Relaxed structures: P-6m2 NbN(10-10) on Im-3m V(100)

1 cell of NbN(10-10) on 1 of V(100), with [1-210] along [001]; the film is strained by +3.7% and +1.1% in the plane and −1.2% along its normal. The learned potential PET-MAD placed the film on the substrate, for up to three pairs of terminations. DFT then relaxed up to 6 Å on each side of the interface, with the rest of the substrate held and the rest of the film rigid, and the same atoms of each slab alone.

The interface (5 N, 5 Nb and 8 V atoms), relaxed in r2SCAN+rVV10:
18
Lattice="2.9789 0 0 0 2.9789 0 0 0 35.84" pbc="T T F"
V 1.486 1.482 6.56
V 2.978 2.973 7.896
V 1.489 1.487 9.395
V 0 2.977 10.92
V 1.483 1.489 12.374
V 2.964 0.001 13.869
V 1.468 1.494 15.409
V 2.954 0.006 16.761
N 2.952 0.006 18.622
Nb 1.463 1.495 19.228
N 1.462 0.006 20.947
Nb 2.951 1.495 21.777
N 2.953 0.006 23.458
Nb 1.459 1.496 24.298
N 1.458 0.006 25.973
Nb 2.946 1.496 26.829
N 2.946 0.007 28.523
Nb 1.457 1.5 29.286

The strained slab of P-6m2 NbN(10-10) alone (5 N and 5 Nb atoms), relaxed in r2SCAN+rVV10:
10
Lattice="2.9789 0 0 0 2.9789 0 0 0 24" pbc="T T F"
N 2.947 0.006 6.687
Nb 1.458 1.496 7.25
N 1.458 0.006 9.017
Nb 2.947 1.495 9.836
N 2.949 0.005 11.53
Nb 1.455 1.495 12.369
N 1.454 0.006 14.044
Nb 2.942 1.496 14.9
N 2.942 0.006 16.594
Nb 1.454 1.499 17.358
